Relaxed structures: amorphous Fe65Zr18Ni12Al5

A learned potential made each cell by melting and quenching, and DFT then relaxed it at 0 K.

A cell of the glass, with its volume free (Al4Fe64Ni12Zr18), relaxed in r2SCAN:
98
Lattice="11.076 0 0 0 11.076 0 0 0 11.076" pbc="T T T"
Ni 8.972 7.266 0.151
Al 2.204 1.937 0.251
Zr 3.546 10.418 0.275
Zr 0.516 6.893 0.617
Fe 0.319 0.077 0.726
Fe 5.113 4.99 0.697
Ni 9.806 4.672 0.926
Fe 8.909 0.341 0.955
Fe 8.171 2.71 1.223
Fe 9.715 9.137 1.322
Fe 6.575 0.673 1.471
Fe 5.208 7.335 1.533
Ni 2.82 8.202 1.508
Fe 2.942 5.872 1.667
Zr 7.472 5.549 1.811
Ni 10.426 2.086 1.906
Ni 3.606 3.396 2.044
Zr 1.003 3.991 2.086
Fe 4.168 1.144 2.39
Fe 7.777 8.068 2.415
Fe 1.711 0.904 2.544
Fe 0.762 9.084 2.461
Fe 6.306 3.075 2.627
Fe 9.914 6.688 2.617
Fe 4.935 5.273 2.984
Zr 5.429 9.674 2.968
Fe 8.031 10.31 3.037
Fe 10.413 10.94 2.986
Fe 2.835 9.889 3.196
Fe 8.445 1.549 3.385
Fe 1.067 6.588 3.47
Zr 9.316 4.124 3.74
Al 3.527 7.394 3.7
Fe 6.019 1.089 3.906
Ni 6.094 7.169 3.938
Fe 2.809 4.868 3.975
Fe 9.876 8.645 3.994
Al 11.075 1.955 4.223
Fe 2.493 2.409 4.307
Fe 4.757 3.209 4.507
Fe 6.72 4.808 4.5
Fe 8.427 6.611 4.545
Fe 3.716 0.312 4.688
Fe 1.218 10.939 4.653
Fe 0.801 4.196 4.938
Fe 7.577 8.796 4.993
Fe 4.615 5.795 5.305
Fe 7.214 2.515 5.417
Fe 10.656 6.343 5.445
Zr 1.241 8.581 5.502
Fe 6.783 10.903 5.6
Zr 9.473 10.958 5.628
Ni 9.662 2.578 6.043
Zr 4.871 8.838 6.043
Fe 2.103 6.138 6.065
Fe 8.292 4.579 6.25
Fe 3.128 3.924 6.338
Fe 6.852 6.796 6.462
Ni 9.561 8.393 6.639
Zr 4.897 1.326 6.747
Fe 5.737 4.137 6.745
Zr 1.534 1.533 6.758
Ni 2.848 10.405 6.832
Ni 9.281 6.194 7.447
Fe 0.203 10.166 7.433
Fe 7.825 1.131 7.521
Zr 0.083 4.314 7.458
Fe 4.481 6.039 7.542
Fe 2.97 7.829 7.603
Al 7.36 9.58 7.62
Fe 10.183 1.321 8.003
Fe 8.663 3.337 8.302
Fe 7.184 5.439 8.423
Fe 3.802 3.181 8.526
Fe 2.446 5.303 8.509
Zr 0.388 7.349 8.512
Fe 6.329 2.774 8.597
Fe 5.89 7.678 8.601
Fe 4.464 9.63 8.706
Fe 2.024 9.559 8.863
Fe 8.326 7.702 8.99
Fe 3.501 0.78 9.061
Ni 1.591 2.834 9.065
Fe 6.025 0.221 9.204
Fe 1.071 0.506 9.477
Fe 5.126 4.878 9.485
Zr 9.684 10.172 9.609
Fe 9.451 5.427 9.733
Fe 7.825 1.43 10.113
Fe 0.754 4.814 10.157
Zr 3.608 7.236 10.215
Zr 10.298 2.49 10.447
Fe 7.446 4.035 10.423
Fe 6.647 6.551 10.559
Fe 2.999 4.361 10.807
Ni 1.123 9.184 10.929
Zr 5.175 2.327 11.03
Zr 6.85 9.339 11.014

A cell of the glass, with its volume free (Al6Fe66Ni12Zr18), relaxed in r2SCAN:
102
Lattice="11.2262 0 0 0 11.2262 0 0 0 11.2262" pbc="T T T"
Fe 4.185 2.919 0.096
Al 7.198 8.67 0.241
Fe 1.947 1.571 0.281
Fe 2.22 4.08 0.471
Fe 2.41 6.44 0.509
Fe 7.947 1.647 0.716
Zr 10.975 5.186 0.905
Fe 9.011 10.421 0.93
Fe 9.593 7.866 1.038
Fe 2.29 10.131 0.988
Fe 4.074 0.791 1.311
Fe 9.949 2.443 1.547
Fe 4.394 5.078 1.498
Al 0.025 0.333 1.631
Fe 0.926 7.898 1.695
Fe 3.92 7.768 1.793
Fe 8.497 4.38 1.891
Zr 6.849 6.537 1.957
Fe 0.935 2.844 2.132
Zr 6.448 10.817 2.089
Zr 5.991 2.704 2.345
Fe 3.302 2.958 2.391
Ni 8.083 8.752 2.788
Fe 10.351 9.346 2.831
Fe 3.878 10.105 2.761
Fe 2.193 0.826 2.856
Zr 2.056 5.578 3.007
Fe 8.899 0.453 3.092
Fe 9.983 6.663 3.144
Fe 10.637 4.187 3.432
Fe 5.602 8.577 3.45
Al 1.539 9.749 3.509
Fe 8.547 2.855 3.765
Fe 4.784 6.231 3.758
Fe 10.906 1.553 3.895
Fe 6.745 4.693 3.967
Fe 4.314 1.141 4.095
Ni 3.123 7.975 4.062
Ni 0.593 7.729 4.181
Fe 4.41 3.818 4.428
Fe 7.2 7.145 4.625
Fe 6.785 1.329 4.675
Fe 8.877 5.328 4.739
Zr 1.86 2.996 4.79
Zr 7.71 10.012 5.088
Fe 10.683 10.431 5.074
Ni 1.597 0.32 5.163
Fe 3.558 10.269 5.189
Fe 0.238 5.639 5.312
Fe 2.791 5.818 5.547
Fe 9.082 1.221 5.556
Ni 10.264 3.367 5.627
Fe 5.291 5.439 5.96
Zr 9.757 7.851 5.956
Zr 5.004 8.106 6.014
Ni 5.52 11.007 6.199
Fe 5.215 2.294 6.4
Zr 7.499 3.539 6.424
Zr 1.797 8.512 6.394
Fe 0.026 1.41 6.586
Fe 9.664 5.223 7.042
Fe 7.352 6.522 6.985
Fe 3.701 4.027 7.187
Fe 9.643 10.725 7.246
Ni 7.59 0.744 7.318
Zr 3.06 1.145 7.255
Zr 0.95 3.991 7.535
Ni 0.957 10.672 7.475
Ni 3.034 6.235 7.792
Fe 0.378 6.65 7.852
Fe 3.921 9.818 7.978
Fe 9.694 2.762 8.143
Zr 7.172 9.227 8.17
Fe 5.749 5.043 8.262
Fe 5.606 0.397 8.533
Fe 10.935 8.994 8.533
Fe 9.181 7.083 8.596
Fe 4.868 7.504 8.594
Fe 8.067 4.744 8.802
Fe 0.901 1.598 8.853
Fe 4.981 2.8 8.911
Fe 7.436 2.182 9.202
Ni 2.615 3.105 9.417
Fe 10.367 4.994 9.355
Fe 6.935 6.866 9.668
Zr 2.293 7.962 9.67
Al 1.854 10.722 9.696
Fe 1.429 5.347 9.781
Zr 9.894 0.639 9.947
Ni 3.672 0.93 9.94
Al 3.891 5.186 9.956
Fe 9.143 8.976 10.087
Fe 11.033 7.194 10.323
Fe 7.38 10.923 10.312
Fe 0.246 3.087 10.479
Fe 9.089 3.439 10.7
Zr 4.688 9.789 10.689
Fe 5.854 1.327 10.932
Zr 6.51 4.278 10.946
Fe 8.725 6.049 10.941
Ni 5.015 7.011 11.082
Al 0.045 9.494 11.215

A cell of the glass, with its volume free (Al4Fe64Ni12Zr18), relaxed in r2SCAN:
98
Lattice="11.0626 0 0 0 11.0626 0 0 0 11.0626" pbc="T T T"
Al 8.435 3.562 0.011
Zr 4.108 8.712 0.062
Fe 10.162 1.578 0.414
Fe 4.52 5.943 0.416
Fe 4.504 3.564 0.705
Fe 9.048 10.062 0.738
Fe 0.217 10.533 0.714
Fe 2.509 10.93 0.835
Fe 2.343 2.441 1.012
Fe 6.926 5.514 1.105
Al 8.066 7.798 1.127
Zr 5.008 0.833 1.197
Fe 7.897 1.092 1.153
Fe 1.694 8.618 1.194
Fe 2.616 4.815 1.479
Fe 9.585 5.752 1.599
Fe 6.644 3.184 1.764
Fe 0.891 6.409 1.862
Fe 3.306 7.014 2.117
Ni 5.815 7.624 2.281
Ni 10.511 8.357 2.332
Fe 0.61 1.508 2.397
Fe 6.805 10.001 2.444
Fe 0.585 4.126 2.609
Zr 9.291 3.055 2.662
Fe 3.786 9.461 2.706
Fe 2.874 0.76 3.068
Al 1.176 10.091 3.057
Zr 4.993 5.113 3.183
Fe 4.812 2.399 3.321
Fe 2.656 3.176 3.277
Fe 7.903 5.724 3.301
Zr 9.394 10.811 3.31
Fe 7.068 1.331 3.38
Fe 8.399 8.042 3.597
Ni 1.708 7.816 3.685
Fe 10.611 6.066 3.878
Fe 5.006 0.143 4.072
Ni 6.991 3.594 4.093
Fe 2.332 5.551 4.315
Fe 4.116 7.484 4.337
Ni 5.844 9.081 4.385
Fe 0.524 0.64 4.811
Fe 9.179 4.385 4.851
Fe 6.567 6.811 4.929
Fe 2.986 9.689 5.039
Ni 9.297 1.887 5.089
Zr 10.926 8.639 5.204
Ni 7.276 0.005 5.284
Fe 3.028 1.33 5.344
Zr 0.795 3.312 5.304
Fe 3.855 3.579 5.375
Fe 5.808 2.122 5.506
Fe 8.942 6.54 5.702
Fe 7.881 8.859 5.766
Fe 4.658 5.727 6.035
Ni 7.099 4.325 6.286
Fe 2.491 7.329 6.271
Fe 0.292 5.935 6.358
Fe 9.632 10.682 6.362
Fe 5.005 8.103 6.493
Zr 4.982 10.891 6.811
Fe 9.633 3.956 7.023
Fe 2.602 4.865 6.982
Fe 10.843 1.647 7.223
Zr 1.621 10.79 7.228
Zr 7.954 1.684 7.253
Ni 2.628 2.394 7.546
Al 9.498 8.197 7.6
Zr 7.092 6.533 7.788
Zr 5.094 3.398 7.938
Fe 0.856 8.344 7.908
Fe 7.593 10.007 7.899
Fe 3.217 8.886 8.103
Fe 0.757 3.85 8.16
Fe 10.004 5.803 8.474
Fe 7.929 4.09 8.69
Fe 1.366 6.18 8.662
Zr 4.097 6.466 8.715
Fe 5.589 8.881 8.688
Ni 5.878 0.776 8.965
Fe 9.919 2.694 9.161
Zr 10.02 10.617 9.186
Fe 3.722 10.83 9.436
Fe 8.202 8.296 9.63
Zr 1.342 1.541 9.793
Fe 8.143 1.261 9.868
Ni 3.945 2.042 9.926
Fe 2.827 4.237 9.853
Fe 1.624 9.6 9.904
Fe 6.092 4.822 10.078
Fe 8.499 5.949 10.334
Fe 6.276 7.229 10.441
Ni 6.296 2.519 10.47
Zr 10.67 7.73 10.639
Zr 6.765 10.104 10.649
Zr 0.204 4.482 10.883
Fe 2.237 6.641 10.861

A cell of the glass, with its volume free (Al6Fe66Ni12Zr18), relaxed in r2SCAN:
102
Lattice="11.2095 0 0 0 11.2095 0 0 0 11.2095" pbc="T T T"
Fe 6.172 0.817 0.044
Fe 7.991 2.178 0.006
Fe 5.534 3.263 0.014
Al 0.917 11.203 0.047
Fe 10.037 1.206 0.114
Fe 3.848 5.162 0.088
Fe 7.641 4.618 0.159
Fe 2.469 7.143 0.277
Zr 3.63 0.674 0.679
Fe 9.857 3.64 1.025
Fe 6.95 6.952 1.042
Ni 9.31 9.602 0.973
Fe 3.389 9.218 1.253
Zr 6.237 9.582 1.321
Zr 0.471 8.458 1.37
Zr 1.089 2.503 1.603
Fe 10.725 5.807 1.763
Fe 4.406 6.971 1.82
Ni 9.075 7.422 1.919
Fe 7.973 0.401 1.968
Al 3.915 3.392 2.009
Fe 5.8 5.048 1.955
Fe 10.56 0.014 2.182
Fe 7.17 2.969 2.264
Al 2.009 5.649 2.335
Fe 5.595 1.139 2.532
Al 8.463 5.11 2.457
Fe 1.837 10.824 2.467
Fe 9.547 2.08 2.711
Fe 4.228 10.345 3.191
Ni 3.14 1.48 3.292
Fe 8.552 9.221 3.271
Fe 0.022 4.379 3.566
Fe 11.067 7.135 3.747
Zr 2.71 8.202 3.755
Fe 3.988 5.52 3.862
Fe 6.534 10.497 3.944
Fe 2.296 3.697 4.036
Zr 5.921 7.609 3.987
Al 0.16 9.742 3.989
Fe 6.794 4.808 4.224
Fe 8.588 6.852 4.158
Fe 4.891 3.275 4.432
Zr 0.679 1.458 4.508
Fe 6.912 1.924 4.536
Zr 9.017 0.161 4.781
Fe 4.716 0.73 4.909
Zr 9.195 3.443 4.878
Fe 1.593 5.856 4.916
Ni 2.432 10.681 5.106
Fe 9.696 8.657 5.596
Ni 3.012 2.135 5.704
Fe 7.409 8.969 5.732
Fe 0.911 8.156 5.756
Fe 4.819 9.528 5.829
Fe 5.312 5.448 5.892
Fe 3.535 7.116 6.091
Zr 10.282 6.063 6.217
Fe 7.613 6.412 6.213
Fe 6.572 0.066 6.311
Fe 3.162 4.534 6.32
Fe 0.062 10.443 6.363
Fe 0.822 3.683 6.514
Fe 7.078 4.03 6.616
Fe 8.058 1.816 6.828
Fe 10.479 1.481 6.889
Fe 5.437 2.3 6.861
Ni 1.585 0.851 7.116
Fe 4.066 0.31 7.21
Fe 1.535 6.448 7.36
Ni 8.994 10.615 7.393
Al 9.485 3.685 7.634
Zr 5.676 7.463 7.716
Zr 2.336 9.293 7.663
Fe 8.496 8.033 7.94
Fe 10.84 8.397 7.898
Fe 2.971 2.564 7.981
Ni 6.788 9.729 7.994
Zr 4.851 4.433 8.607
Fe 10.943 5.436 8.646
Fe 7.908 5.586 8.612
Fe 6.773 0.874 8.715
Fe 2.19 4.723 8.797
Fe 11.148 11 8.773
Fe 9.152 1.542 9.034
Fe 7.224 3.203 9.011
Fe 3.366 6.945 9.172
Fe 2.558 0.44 9.312
Zr 0.494 2.474 9.289
Ni 4.725 1.72 9.394
Ni 0.984 7.319 9.609
Zr 4.903 10.066 9.578
Fe 9.473 4.026 10.003
Ni 6.999 8.119 9.988
Zr 8.361 10.378 10.099
Fe 10.952 9.205 10.192
Fe 5.995 5.902 10.348
Fe 2.336 9.363 10.352
Fe 2.955 3.028 10.509
Zr 9.387 6.974 10.507
Ni 4.736 7.858 10.866
Zr 0.851 5.05 10.97
